Relaxed structures from a DFT study of these cases:
- Mg on Ga's site with added H near the interface of amorphous SiO2 on amorphous InGaZnO4 (model 2)
- Mg on Ga's site near the interface of amorphous SiO2 on amorphous InGaZnO4 (model 2)

They can include metastable forms and reference structures, such as a clean host or a free molecule. Learned potentials proposed many of the starting structures, and made any amorphous part.

A periodic cell (Ga19HIn20MgO150Si35Zn20, charge +2), relaxed in r2SCAN:
246
Lattice="11 0 0 0 11 0 0 0 26.7144" pbc="T T T"
In 8.332 5.664 0.01
In 0.029 9.065 0.048
O 1.353 6.988 0.066
O 3.586 9.134 0.149
Zn 8.963 1.091 0.201
O 6.957 1.347 0.19
O 7.229 3.87 0.529
Zn 10.643 3.406 0.565
O 6.744 6.877 0.685
O 6.855 9.432 0.934
O 9.764 10.533 0.982
Zn 5.877 0.065 1.056
Ga 2.55 10.557 1.099
Zn 2.79 7.666 1.275
O 9.908 7.795 1.313
Zn 2.262 2.636 1.635
Zn 0.053 6.258 1.676
O 4.032 6.316 1.739
O 9.485 2.355 1.768
O 1.506 9.171 1.822
O 4.197 0.083 1.882
O 0.895 4.165 1.94
O 9.118 5.338 2.026
O 1.556 0.898 2.092
In 8.618 9.182 2.231
Zn 10.506 0.756 2.445
In 7.937 3.494 2.602
In 5.833 6.724 2.565
O 3.378 3.347 2.974
O 1.439 6.758 3.007
In 2.94 5.332 3.254
O 6.596 2.075 3.376
O 7.551 7.704 3.424
O 8.941 10.833 3.52
O 6.856 5.153 3.614
Ga 1.533 8.512 3.646
Ga 4.503 10.297 3.564
In 0.188 3.635 3.833
Ga 8.694 6.08 3.753
O 3.466 8.788 3.767
O 6.316 10.251 3.784
Zn 4.763 2.407 3.893
Zn 1.858 0.702 4.073
O 0.225 1.667 4.343
Ga 7.379 0.702 4.357
O 9.27 4.127 4.397
O 4.506 6.341 4.446
O 3.736 0.684 4.562
O 0.869 9.973 4.613
O 9.991 6.908 4.702
Zn 6.952 8.729 5.07
Zn 10.047 0.077 5.171
O 1.636 4.633 5.191
Ga 5.839 5.231 5.262
O 4.623 3.706 5.455
Ga 3.723 7.792 5.461
O 8.587 1.372 5.64
O 1.794 7.799 5.624
O 5.032 9.115 5.97
O 8.336 9.624 6.092
Ga 2.916 3.67 6.156
In 0.237 6.327 6.206
O 6.696 6.804 6.153
O 6.086 1.01 6.285
O 7.084 4.291 6.335
In 9.017 3.291 6.392
Ga 1.122 9.469 6.484
In 4.245 0.141 6.589
O 2.564 1.951 6.783
O 0.02 10.969 6.909
Zn 6.018 2.805 7.056
O 3.986 6.823 7.074
Zn 7.773 0.467 7.293
O 9.517 5.326 7.288
Ga 7.676 5.796 7.408
Zn 5.638 7.877 7.419
O 2.683 9.953 7.394
Ga 0.826 1.489 7.47
O 10.841 3.02 7.457
O 10.877 8.316 7.53
Ga 9.051 8.863 7.561
O 3.361 4.23 8.015
O 7.843 2.37 8.085
O 4.816 3.918 8.224
O 1.153 5.916 8.16
Ga 2.971 6.22 8.417
O 8.114 7.515 8.451
Zn 10.85 4.532 8.741
O 8.375 10.193 8.737
O 4.458 0.669 8.798
Zn 3.174 2.21 8.842
O 7.125 5.215 9.116
O 1.427 1.398 9.236
O 5.345 8.549 9.164
Ga 0.536 7.93 9.322
In 3.585 9.736 9.298
H 4.968 6.826 9.548
O 2.447 7.793 9.598
Ga 8.292 2.858 9.785
O 4.359 6.109 9.864
Ga 8.6 6.15 9.869
In 7.141 8.952 10.132
O 0.372 9.662 10.075
Zn 9.688 10.669 10.114
Mg 5.516 4.392 10.154
O 9.389 4.389 10.225
O 9.592 1.603 10.335
O 10.265 7.024 10.263
Ga 0.354 2.028 10.578
O 3.875 2.977 10.568
In 5.093 1.249 10.835
O 6.723 2.794 10.777
O 0.906 3.797 10.806
O 6.295 10.646 11.133
O 7.759 7.091 11.242
Ga 3.513 7.152 11.3
O 3.514 10.56 11.267
O 8.701 9.627 11.52
Ga 2.602 3.849 11.565
In 1.457 10.175 11.76
Zn 10.423 4.641 11.957
O 0.842 1.156 12.115
O 2.762 5.643 12.098
O 5.051 7.859 12.149
O 5.444 4.786 12.346
In 9.615 7.907 12.307
O 2.398 8.235 12.376
Zn 6.821 3.424 12.724
In 7.416 10.783 12.804
O 10.643 6.248 12.942
In 6.629 6.466 12.88
O 0.056 9.271 13.214
In 4.053 9.422 13.194
O 6.087 1.741 13.287
O 2.72 3.308 13.297
Zn 1.399 6.739 13.285
O 8.101 4.69 13.512
O 10.333 3.389 13.595
In 1.009 2.124 13.916
O 8.045 7.758 13.903
O 2.288 10.491 13.893
O 8.812 0.415 14.041
In 3.873 4.957 13.957
O 5.585 10.476 14.124
Si 0.946 9.789 14.478
Si 9.194 4.054 14.581
O 5.429 6.285 14.602
Si 5.541 1.034 14.671
O 2.402 6.286 14.962
O 4.089 1.563 15.123
O 0.106 10.985 15.202
O 3.937 8.314 15.444
Si 9.476 10.832 15.372
O 8.344 2.983 15.459
Si 8.072 8.068 15.508
O 1.258 8.572 15.478
O 1.669 2.619 15.717
O 9.926 4.985 15.711
O 9.078 9.305 15.699
Si 5.255 7.371 15.795
O 6.532 1.2 15.927
Si 2.482 7.615 15.905
O 6.513 8.349 15.93
Si 3.2 2.507 16.108
O 4.006 4.015 16.09
Si 7.91 1.832 16.508
O 8.498 6.907 16.518
O 9.07 0.724 16.636
O 4.87 6.427 17.042
Si 9.457 5.737 17.08
Si 4.717 4.845 17.369
O 2.473 7.539 17.496
O 3.215 1.964 17.609
O 6.173 4.258 17.594
O 7.734 2.321 18.023
O 10.62 6.361 18.015
O 8.648 4.784 18.09
O 0.794 0.798 18.355
Si 7.437 3.821 18.51
Si 2.073 1.775 18.742
O 3.83 4.668 18.682
Si 2.599 7.916 19.073
O 1.449 3.185 19.218
O 9.902 9.804 19.208
O 3.022 9.45 19.337
Si 10.901 0.072 19.519
Si 10.886 6.593 19.618
O 1.191 7.529 19.739
O 3.714 7.018 19.793
O 2.954 1.068 19.904
O 7.189 3.843 20.086
Si 3.83 5.452 20.118
O 9.978 1.161 20.315
O 0.095 5.149 20.349
O 9.73 7.455 20.373
Si 2.614 10.582 20.44
Si 1.248 4.025 20.587
Si 9.335 9.016 20.558
O 1.016 10.51 20.566
O 5.204 5.318 20.901
O 7.749 9.06 20.944
O 2.61 4.827 20.957
Si 6.457 4.453 21.392
Si 9.433 0.612 21.753
O 0.991 2.939 21.765
O 9.876 10.004 21.79
O 7.811 0.547 21.871
O 3.27 10.421 21.879
O 7.442 5.43 22.182
Si 7.303 10.015 22.209
O 5.884 3.243 22.29
O 5.718 9.839 22.338
O 10.064 1.549 22.907
Si 4.43 10.56 22.97
Si 0.487 2.291 23.148
O 8.846 7.396 23.339
O 4.87 1.061 23.359
O 9.692 5.001 23.404
Si 8.31 5.866 23.465
Si 5.316 2.578 23.62
O 7.932 9.746 23.696
O 1.391 1.21 23.993
O 3.96 3.307 24.203
O 0.516 3.471 24.25
O 3.864 9.852 24.305
O 0.994 6.001 24.385
Si 8.931 8.652 24.357
Si 10.824 4.888 24.518
O 6.455 2.734 24.78
O 7.551 5.599 24.841
O 10.384 9.122 24.819
O 3.239 7.322 24.957
Si 4.037 8.676 25.378
Si 2.113 6.301 25.509
O 5.625 8.369 25.451
Si 1.179 1.231 25.611
Si 3.479 3.443 25.729
O 8.219 8.174 25.774
O 2.815 4.889 25.99
O 10.245 4.894 26.068
O 10.744 1.765 26.152
O 1.53 10.78 26.246
O 2.345 2.322 26.255
Si 6.353 2.801 26.396
Si 6.797 8.248 26.523
O 4.748 3.06 26.706

A periodic cell (Ga19HIn20MgO150Si35Zn20, charge +1, net moment 1 μB), relaxed in r2SCAN:
246
Lattice="11 0 0 0 11 0 0 0 26.7144" pbc="T T T"
In 8.3 5.676 0.03
O 1.306 6.992 0.056
O 3.537 9.125 0.143
In 10.982 9.093 0.073
Zn 8.94 1.117 0.229
O 6.934 1.368 0.19
O 7.199 3.886 0.548
Zn 10.628 3.423 0.571
O 6.709 6.886 0.699
O 6.833 9.448 0.924
O 9.729 10.559 1.016
Zn 5.87 0.086 1.07
Ga 2.522 10.566 1.108
Zn 2.741 7.668 1.281
O 9.845 7.825 1.321
Zn 2.252 2.637 1.66
Zn 0.001 6.293 1.676
O 3.986 6.312 1.723
O 9.463 2.38 1.771
O 1.46 9.185 1.811
O 4.181 0.07 1.857
O 0.89 4.173 1.925
O 9.105 5.351 2.032
O 1.552 0.906 2.106
In 8.563 9.215 2.275
Zn 10.49 0.775 2.475
In 7.911 3.491 2.636
In 5.778 6.729 2.577
O 3.382 3.37 2.972
O 1.387 6.785 2.986
In 2.881 5.344 3.248
O 6.575 2.073 3.403
O 7.503 7.711 3.427
Ga 4.492 10.268 3.537
O 6.82 5.157 3.612
Ga 1.508 8.54 3.643
O 8.901 10.858 3.56
Ga 8.647 6.1 3.749
O 3.441 8.767 3.724
O 6.306 10.235 3.75
In 0.145 3.667 3.813
Zn 4.739 2.415 3.903
Zn 1.863 0.763 4.132
O 0.186 1.69 4.291
Ga 7.318 0.699 4.437
O 9.234 4.136 4.397
O 4.467 6.332 4.426
O 3.766 0.674 4.507
O 0.85 10.013 4.599
O 9.901 6.923 4.756
O 1.592 4.664 5.119
Zn 6.88 8.743 5.105
Zn 10.035 0.138 5.176
Ga 5.792 5.233 5.267
O 4.611 3.701 5.506
Ga 3.679 7.778 5.464
O 1.753 7.814 5.577
O 8.582 1.41 5.676
O 4.973 9.096 5.954
Ga 2.836 3.667 6.149
O 6.629 6.854 6.114
O 8.264 9.651 6.133
O 6.12 0.954 6.21
In 0.237 6.37 6.21
O 7.106 4.343 6.331
In 9.058 3.307 6.421
O 2.5 1.857 6.522
Ga 1.071 9.506 6.466
In 4.214 0.152 6.557
O 10.981 0.014 6.914
Zn 6.043 2.771 6.918
O 3.923 6.743 7.04
Ga 7.794 5.946 7.221
Zn 7.789 0.469 7.328
O 9.557 5.324 7.263
O 2.642 9.952 7.321
Ga 0.89 1.498 7.448
O 10.883 3.032 7.471
Zn 5.509 7.805 7.476
O 10.851 8.367 7.498
Ga 9.042 8.908 7.584
O 2.864 4.172 7.916
O 7.916 2.416 8.134
O 1.081 6.115 8.249
Ga 2.998 6.007 8.423
O 8.182 7.453 8.4
O 5.143 3.32 8.493
O 4.386 0.657 8.711
H 7.116 4.322 8.687
Zn 3.28 2.426 8.777
Zn 0.016 4.509 8.757
O 8.355 10.179 8.794
O 7.084 5.255 8.965
O 5.384 8.745 9.069
O 1.556 1.448 9.183
In 3.537 9.742 9.233
Ga 0.619 7.877 9.265
O 2.511 7.883 9.596
Ga 8.714 6.168 9.802
Ga 8.393 2.742 9.873
O 4.091 5.812 9.897
O 0.399 9.638 10.068
Zn 9.71 10.594 10.144
O 9.382 4.396 10.185
In 7.044 8.926 10.232
Mg 5.351 4.349 10.277
O 10.309 7.066 10.277
O 9.701 1.544 10.377
Ga 0.484 1.986 10.554
In 5.059 1.232 10.688
O 3.839 2.929 10.696
O 6.785 2.8 10.805
O 0.91 3.803 10.799
O 7.785 7.024 11.164
Ga 3.598 7.098 11.154
O 3.559 10.587 11.221
O 6.32 10.724 11.15
Ga 2.604 3.93 11.595
O 8.675 9.602 11.565
In 1.522 10.119 11.738
Zn 10.438 4.646 11.957
O 5.183 7.888 11.979
O 0.917 1.117 12.102
O 2.783 5.691 12.197
In 9.653 7.892 12.288
O 2.543 8.233 12.331
O 5.455 4.775 12.373
Zn 6.832 3.427 12.744
In 6.652 6.46 12.835
In 7.463 10.909 12.794
O 10.696 6.249 12.94
In 4.172 9.453 13.045
O 0.168 9.188 13.24
O 2.692 3.348 13.332
Zn 1.454 6.816 13.257
O 6.208 1.758 13.407
O 8.13 4.706 13.505
O 10.343 3.381 13.602
In 1.029 2.115 13.896
O 8.085 7.717 13.866
O 2.393 10.459 13.865
O 8.936 0.52 13.958
In 3.855 4.999 13.982
O 5.646 10.466 14.124
Si 1.054 9.79 14.477
Si 9.198 4.045 14.577
O 5.423 6.348 14.551
Si 5.608 1.006 14.73
O 2.41 6.351 14.998
O 0.193 0.021 15.124
O 4.157 1.545 15.174
Si 9.561 10.894 15.285
O 8.3 2.991 15.437
Si 8.136 8.099 15.449
O 4.005 8.329 15.555
O 1.341 8.671 15.593
O 9.097 9.381 15.57
O 1.692 2.554 15.721
O 9.917 4.941 15.745
Si 5.316 7.372 15.803
O 6.59 8.335 15.923
O 6.596 1.117 16.007
Si 2.54 7.655 15.959
Si 3.223 2.493 16.107
O 4.01 4.018 16.081
Si 7.971 1.825 16.508
O 8.667 7.015 16.489
O 9.181 0.766 16.575
O 5.042 6.364 17.038
Si 9.455 5.748 17.081
Si 4.701 4.818 17.383
O 3.231 1.998 17.631
O 2.545 7.492 17.551
O 6.038 4.054 17.768
O 7.87 2.336 18.026
O 8.479 4.899 18.039
O 10.629 6.266 18.066
O 0.802 0.795 18.355
Si 7.434 3.791 18.543
O 3.691 4.774 18.619
Si 2.075 1.782 18.741
Si 2.615 7.909 19.116
O 1.433 3.179 19.236
O 9.905 9.796 19.209
O 3.028 9.45 19.363
Si 10.903 0.069 19.513
Si 10.896 6.572 19.649
O 1.187 7.53 19.748
O 2.953 1.072 19.907
O 3.708 7.035 19.905
O 7.315 3.785 20.142
Si 3.82 5.446 20.101
O 9.975 1.154 20.308
O 0.124 5.15 20.417
O 9.733 7.446 20.383
Si 2.61 10.591 20.45
Si 1.267 4.009 20.615
Si 9.334 9.008 20.558
O 1.012 10.512 20.569
O 5.253 5.229 20.745
O 7.746 9.053 20.938
O 2.648 4.782 20.983
Si 6.481 4.421 21.376
Si 9.425 0.608 21.743
O 1.002 2.913 21.779
O 9.869 10.001 21.788
O 7.802 0.541 21.852
O 3.255 10.445 21.896
O 7.383 5.452 22.199
Si 7.291 10.012 22.198
O 5.865 3.245 22.291
O 5.704 9.845 22.32
O 10.046 1.546 22.899
Si 4.425 10.565 22.978
Si 0.468 2.284 23.158
O 8.824 7.397 23.347
O 4.879 1.061 23.375
O 9.644 4.994 23.402
Si 8.27 5.871 23.477
Si 5.303 2.587 23.63
O 7.91 9.747 23.687
O 1.367 1.21 24.007
O 3.938 3.305 24.201
O 0.48 3.476 24.244
O 3.858 9.853 24.306
O 0.949 6.005 24.375
Si 8.902 8.655 24.366
Si 10.781 4.89 24.515
O 6.439 2.761 24.788
O 10.349 9.134 24.834
O 7.519 5.608 24.856
O 3.193 7.33 24.939
Si 4.003 8.671 25.381
Si 2.068 6.31 25.501
O 5.589 8.354 25.459
Si 1.155 1.24 25.627
Si 3.45 3.453 25.727
O 8.18 8.175 25.771
O 2.78 4.898 25.967
O 10.203 4.897 26.061
O 10.719 1.78 26.156
O 2.323 2.331 26.254
O 1.499 10.79 26.254
Si 6.33 2.823 26.406
Si 6.765 8.252 26.533
O 4.722 3.08 26.703

A periodic cell (Ga19HIn20MgO150Si35Zn20, charge +1, net moment 1 μB), relaxed in r2SCAN:
246
Lattice="11 0 0 0 11 0 0 0 26.7144" pbc="T T T"
In 8.297 5.665 0.015
O 1.322 6.999 0.052
In 0.005 9.076 0.064
O 3.545 9.122 0.147
Zn 8.934 1.096 0.211
O 6.929 1.352 0.196
O 7.195 3.877 0.533
Zn 10.612 3.413 0.563
O 6.715 6.886 0.689
O 6.854 9.446 0.928
O 9.745 10.546 0.993
Zn 5.886 0.078 1.123
Ga 2.527 10.565 1.099
Zn 2.748 7.66 1.291
O 9.873 7.81 1.321
Zn 2.24 2.658 1.649
Zn 0.017 6.269 1.685
O 4.004 6.315 1.743
O 9.444 2.363 1.75
O 1.471 9.188 1.816
O 4.173 0.079 1.869
O 0.862 4.179 1.916
O 9.086 5.347 2.015
O 1.543 0.915 2.082
In 8.597 9.202 2.261
Zn 10.485 0.782 2.452
In 7.911 3.494 2.619
In 5.798 6.738 2.575
O 3.358 3.375 2.979
O 1.427 6.782 2.976
In 2.925 5.358 3.297
O 6.557 2.091 3.389
O 7.514 7.716 3.431
O 8.907 10.854 3.537
O 6.829 5.163 3.613
Ga 1.499 8.533 3.648
Ga 4.478 10.3 3.556
Ga 8.657 6.09 3.746
O 6.296 10.259 3.723
In 0.186 3.687 3.832
O 3.43 8.802 3.76
Zn 4.729 2.45 3.938
Zn 1.856 0.748 4.08
O 0.209 1.706 4.291
Ga 7.317 0.716 4.407
O 9.258 4.154 4.379
O 3.738 0.699 4.537
O 4.494 6.379 4.45
O 0.842 10.014 4.597
O 9.966 6.94 4.655
Zn 6.899 8.752 5.067
Zn 10.057 0.15 5.151
O 1.605 4.688 5.163
Ga 5.817 5.242 5.275
O 4.585 3.764 5.492
Ga 3.684 7.82 5.473
O 8.599 1.417 5.619
O 1.749 7.822 5.588
O 5.017 9.126 5.952
O 8.269 9.648 6.108
O 6.125 0.964 6.192
Ga 2.865 3.738 6.226
In 0.187 6.39 6.193
O 6.665 6.796 6.17
O 7.104 4.293 6.311
In 9.063 3.314 6.387
Ga 1.077 9.515 6.47
In 4.219 0.191 6.582
O 2.573 1.929 6.667
O 0.017 0.043 6.899
Zn 6.135 2.751 7.002
O 3.929 6.849 7.082
Zn 7.825 0.456 7.274
O 9.513 5.34 7.258
O 2.668 9.924 7.336
O 10.899 3.068 7.436
Ga 7.668 5.793 7.41
Zn 5.601 7.878 7.417
Ga 0.893 1.53 7.465
O 10.828 8.377 7.481
Ga 9.009 8.867 7.558
O 2.903 4.29 8
O 7.946 2.342 8.072
O 1.02 6.142 8.235
O 5.051 3.295 8.437
Ga 2.928 6.13 8.398
O 8.112 7.501 8.444
O 4.435 0.579 8.741
Zn 10.893 4.561 8.721
Zn 3.264 2.404 8.785
O 8.37 10.189 8.755
O 7.138 5.208 9.12
O 1.538 1.462 9.209
O 5.356 8.534 9.164
In 3.56 9.683 9.245
Ga 0.547 7.858 9.266
H 4.994 6.692 9.501
O 2.497 7.763 9.628
Ga 8.35 2.83 9.785
O 4.372 6.005 9.833
Ga 8.607 6.148 9.871
O 0.419 9.627 10.025
Mg 5.553 4.309 10.146
Zn 9.733 10.638 10.092
O 9.421 4.389 10.211
In 7.132 8.946 10.151
O 9.668 1.581 10.313
O 10.24 7.065 10.28
Ga 0.431 2.015 10.554
In 5.079 1.206 10.702
O 3.892 2.937 10.683
O 6.791 2.732 10.796
O 0.924 3.792 10.846
O 7.77 7.091 11.246
O 3.526 10.529 11.225
O 6.277 10.636 11.157
Ga 3.543 7.133 11.256
O 8.715 9.643 11.523
Ga 2.614 3.835 11.609
In 1.481 10.136 11.73
Zn 10.439 4.629 11.968
O 0.887 1.129 12.099
O 2.802 5.638 12.104
O 5.087 7.837 12.111
In 9.634 7.906 12.296
O 5.481 4.764 12.366
O 2.448 8.222 12.379
Zn 6.847 3.402 12.724
In 7.452 10.86 12.781
O 10.671 6.244 12.943
In 6.651 6.455 12.875
In 4.112 9.444 13.112
O 0.1 9.249 13.212
Zn 1.434 6.737 13.264
O 6.208 1.73 13.382
O 2.705 3.332 13.358
O 8.13 4.675 13.524
O 10.348 3.358 13.615
In 1.026 2.089 13.912
O 8.078 7.737 13.902
O 2.34 10.48 13.875
O 8.87 0.417 14.036
In 3.902 4.966 13.955
O 5.619 10.457 14.128
Si 1.003 9.778 14.464
Si 9.205 4.022 14.592
O 5.457 6.291 14.603
Si 5.601 0.999 14.715
O 2.43 6.29 14.963
O 4.15 1.549 15.152
O 0.158 10.976 15.185
Si 9.529 10.826 15.36
O 8.336 2.961 15.471
Si 8.108 8.066 15.497
O 3.979 8.305 15.49
O 1.305 8.586 15.498
O 1.69 2.543 15.73
O 9.933 4.941 15.739
O 9.116 9.303 15.688
Si 5.296 7.364 15.808
Si 2.521 7.612 15.909
O 6.556 8.342 15.941
O 6.575 1.12 15.997
Si 3.227 2.487 16.106
O 4.015 4.008 16.087
Si 7.952 1.798 16.527
O 8.546 6.913 16.513
O 9.141 0.718 16.633
Si 9.457 5.719 17.086
O 4.955 6.395 17.055
Si 4.717 4.822 17.374
O 2.502 7.501 17.505
O 3.242 1.975 17.624
O 6.123 4.152 17.675
O 7.804 2.299 18.044
O 10.624 6.321 18.034
O 8.596 4.805 18.092
O 0.807 0.793 18.352
Si 7.444 3.783 18.536
Si 2.085 1.774 18.737
O 3.768 4.702 18.652
Si 2.606 7.905 19.073
O 1.45 3.176 19.224
O 9.905 9.799 19.206
O 3.023 9.445 19.328
Si 10.906 0.067 19.51
Si 10.893 6.582 19.627
O 1.192 7.527 19.734
O 3.712 7.023 19.83
O 2.957 1.061 19.906
O 7.243 3.792 20.122
Si 3.827 5.447 20.103
O 9.983 1.156 20.306
O 0.111 5.147 20.372
O 9.737 7.45 20.378
Si 2.615 10.573 20.434
Si 1.26 4.015 20.596
Si 9.338 9.012 20.557
O 1.017 10.5 20.56
O 5.229 5.278 20.824
O 7.751 9.055 20.942
O 2.628 4.808 20.966
Si 6.465 4.433 21.387
Si 9.431 0.611 21.742
O 0.997 2.927 21.767
O 9.876 10.004 21.785
O 7.809 0.543 21.854
O 3.268 10.406 21.873
O 7.415 5.439 22.182
Si 7.301 10.014 22.204
O 5.863 3.248 22.299
O 5.716 9.841 22.334
O 10.052 1.553 22.895
Si 4.423 10.555 22.97
Si 0.475 2.291 23.15
O 4.856 1.06 23.349
O 8.826 7.398 23.338
O 9.668 5.002 23.394
Si 8.287 5.868 23.465
Si 5.293 2.578 23.627
O 7.928 9.752 23.69
O 1.373 1.212 23.996
O 3.934 3.302 24.201
O 0.495 3.479 24.24
O 3.854 9.851 24.302
O 0.968 6.006 24.375
Si 8.915 8.65 24.363
Si 10.798 4.893 24.513
O 6.429 2.732 24.787
O 7.528 5.598 24.838
O 10.366 9.119 24.827
O 3.217 7.325 24.942
Si 4.013 8.675 25.383
Si 2.086 6.311 25.501
O 5.603 8.374 25.458
Si 1.155 1.237 25.617
Si 3.45 3.45 25.729
O 8.193 8.169 25.768
O 2.791 4.899 25.975
O 10.716 1.772 26.141
O 10.211 4.897 26.055
O 1.509 10.787 26.242
O 2.315 2.334 26.251
Si 6.324 2.803 26.405
Si 6.778 8.257 26.531
O 4.718 3.067 26.704

A periodic cell (Ga19HIn20MgO150Si35Zn20, charge +1, net moment 1 μB), relaxed in r2SCAN:
246
Lattice="11 0 0 0 11 0 0 0 26.7144" pbc="T T T"
In 8.293 5.674 0.042
O 1.293 6.979 0.05
O 3.518 9.104 0.138
In 10.969 9.076 0.073
Zn 8.927 1.103 0.224
O 6.925 1.363 0.174
O 7.187 3.88 0.547
Zn 10.617 3.408 0.576
O 6.698 6.879 0.711
O 6.813 9.441 0.924
O 9.713 10.543 1.013
Zn 5.858 0.086 1.056
Ga 2.508 10.548 1.101
Zn 2.73 7.646 1.276
O 9.822 7.802 1.312
Zn 2.252 2.624 1.666
O 3.974 6.29 1.725
Zn 10.985 6.277 1.676
O 4.169 0.056 1.839
O 9.445 2.365 1.771
O 1.442 9.171 1.804
O 0.879 4.156 1.931
O 9.086 5.335 2.045
O 1.54 0.893 2.096
In 8.544 9.198 2.27
Zn 10.475 0.76 2.466
In 7.892 3.477 2.633
In 5.765 6.7 2.587
O 3.37 3.355 2.993
O 1.377 6.771 2.972
In 2.865 5.329 3.251
O 6.555 2.063 3.397
O 7.489 7.691 3.437
Ga 4.481 10.252 3.515
O 6.804 5.136 3.64
Ga 1.489 8.524 3.633
O 8.884 10.835 3.56
O 3.425 8.755 3.713
O 6.293 10.222 3.739
In 0.127 3.66 3.818
Ga 8.63 6.077 3.767
Zn 4.732 2.418 3.942
Zn 1.848 0.753 4.115
O 0.173 1.68 4.281
Ga 7.295 0.69 4.432
O 9.213 4.121 4.405
O 4.453 6.314 4.43
O 3.749 0.661 4.484
O 0.829 10.002 4.585
O 9.901 6.907 4.745
O 1.569 4.661 5.127
Zn 6.874 8.724 5.094
Zn 10.032 0.138 5.16
Ga 5.77 5.214 5.297
Ga 3.657 7.764 5.452
O 4.592 3.691 5.554
O 1.733 7.797 5.558
O 8.572 1.39 5.66
O 4.965 9.082 5.923
O 6.106 0.949 6.195
Ga 2.81 3.672 6.168
In 0.216 6.357 6.213
O 6.621 6.812 6.151
O 8.229 9.633 6.157
In 9.032 3.28 6.418
O 7.068 4.305 6.383
Ga 1.047 9.492 6.446
In 4.195 0.141 6.515
O 2.482 1.857 6.511
O 10.969 0.006 6.906
Zn 6.067 2.738 7.029
O 3.918 6.747 7.038
Zn 7.783 0.416 7.304
O 9.522 5.286 7.273
Ga 7.744 5.863 7.291
O 2.632 9.915 7.278
Ga 0.874 1.494 7.434
Zn 5.503 7.847 7.442
O 10.859 3.019 7.46
O 10.838 8.361 7.491
Ga 9.023 8.882 7.598
O 2.824 4.166 7.942
O 7.904 2.329 8.126
O 1.069 6.114 8.239
Ga 3.006 6.008 8.43
O 8.194 7.415 8.391
O 4.318 0.621 8.636
O 5.244 3.062 8.692
Zn 10.993 4.513 8.729
Zn 3.268 2.443 8.765
O 8.34 10.147 8.82
O 6.956 5.365 9.117
O 5.4 8.765 9.053
O 1.556 1.485 9.167
H 6.28 6.063 9.215
In 3.508 9.717 9.195
Ga 0.626 7.883 9.254
O 2.524 7.834 9.564
Ga 8.376 2.798 9.832
O 4.239 5.858 9.836
Ga 8.726 6.233 9.834
O 0.427 9.661 10.044
O 9.353 4.447 10.148
Zn 9.719 10.616 10.129
O 9.697 1.581 10.331
Mg 5.4 4.286 10.309
O 10.324 7.114 10.293
In 7.006 8.963 10.313
In 5.157 1.299 10.477
Ga 0.472 2.014 10.54
O 3.812 2.942 10.688
O 0.89 3.832 10.798
O 6.848 2.763 10.885
Ga 3.675 7.109 11.122
O 3.55 10.637 11.127
O 7.829 7.091 11.208
O 6.239 10.742 11.225
Ga 2.587 3.945 11.592
O 8.68 9.676 11.594
In 1.552 10.156 11.717
O 5.276 7.937 11.909
Zn 10.449 4.699 11.955
O 0.915 1.147 12.086
O 2.822 5.719 12.138
In 9.672 7.951 12.312
O 2.646 8.276 12.28
O 5.481 4.798 12.382
In 7.499 0.048 12.783
Zn 6.851 3.454 12.795
O 10.745 6.302 12.923
In 6.69 6.481 12.86
In 4.273 9.576 12.897
Zn 1.506 6.9 13.204
O 0.254 9.184 13.238
O 2.682 3.397 13.334
O 6.261 1.799 13.491
O 8.153 4.765 13.495
O 10.356 3.441 13.609
O 2.462 10.49 13.815
O 9.032 0.641 13.891
In 1.02 2.145 13.883
O 8.131 7.719 13.891
In 3.858 5.042 13.974
O 5.696 10.485 14.139
O 5.418 6.403 14.538
Si 1.137 9.83 14.462
Si 9.201 4.094 14.579
Si 5.649 1.011 14.782
O 2.438 6.425 14.96
O 0.252 0.066 15.071
O 4.191 1.544 15.213
Si 9.616 10.987 15.224
O 8.268 3.041 15.403
Si 8.191 8.161 15.455
O 9.073 9.502 15.489
O 1.414 8.752 15.618
O 1.704 2.552 15.704
O 4.058 8.351 15.67
O 9.891 4.975 15.769
Si 5.355 7.378 15.838
Si 2.578 7.691 15.977
O 6.65 8.311 15.966
O 6.648 1.115 16.057
Si 3.23 2.5 16.108
O 4.003 4.03 16.07
O 9.265 0.863 16.521
Si 8.016 1.878 16.5
O 8.857 7.171 16.51
O 5.117 6.321 17.043
Si 9.448 5.803 17.098
Si 4.697 4.797 17.389
O 3.217 2.023 17.638
O 2.519 7.453 17.562
O 5.98 3.955 17.811
O 7.976 2.419 18.01
O 8.329 5.041 17.975
O 10.627 6.178 18.135
O 0.795 0.795 18.359
Si 7.423 3.834 18.534
O 3.662 4.796 18.605
Si 2.067 1.785 18.747
Si 2.603 7.893 19.122
O 9.904 9.787 19.215
O 1.421 3.175 19.256
O 3.01 9.438 19.355
Si 10.898 0.064 19.516
Si 10.897 6.547 19.7
O 1.181 7.515 19.77
O 2.951 1.062 19.901
O 3.701 7.034 19.92
O 7.352 3.815 20.139
Si 3.818 5.442 20.095
O 9.967 1.147 20.31
O 9.731 7.436 20.408
Si 2.604 10.582 20.445
O 0.134 5.141 20.494
Si 1.279 3.995 20.644
Si 9.333 9 20.566
O 1.007 10.509 20.573
O 5.263 5.217 20.71
O 7.743 9.046 20.939
O 2.667 4.762 20.993
Si 6.485 4.421 21.367
Si 9.418 0.601 21.746
O 1.024 2.888 21.797
O 9.864 9.995 21.795
O 7.795 0.534 21.855
O 3.252 10.434 21.89
O 7.359 5.455 22.214
Si 7.284 10.004 22.198
O 5.86 3.239 22.274
O 5.698 9.835 22.317
O 10.039 1.54 22.901
Si 4.42 10.558 22.974
Si 0.463 2.269 23.167
O 4.877 1.055 23.365
O 9.618 4.974 23.415
O 8.815 7.385 23.358
Si 8.252 5.864 23.49
Si 5.296 2.583 23.615
O 7.899 9.739 23.688
O 1.358 1.195 24.015
O 3.928 3.294 24.191
O 0.465 3.463 24.251
O 3.855 9.847 24.305
O 0.927 5.993 24.371
Si 8.888 8.646 24.371
Si 10.762 4.875 24.52
O 6.43 2.764 24.776
O 10.335 9.126 24.837
O 7.503 5.607 24.871
O 3.173 7.322 24.924
Si 3.987 8.658 25.375
Si 2.052 6.3 25.491
O 5.571 8.332 25.461
Si 1.146 1.228 25.633
Si 3.44 3.443 25.718
O 8.163 8.172 25.776
O 2.768 4.888 25.954
O 10.192 4.885 26.07
O 10.71 1.767 26.163
O 2.315 2.322 26.255
O 1.487 10.774 26.252
Si 6.321 2.821 26.395
Si 6.746 8.241 26.536
O 4.713 3.075 26.693
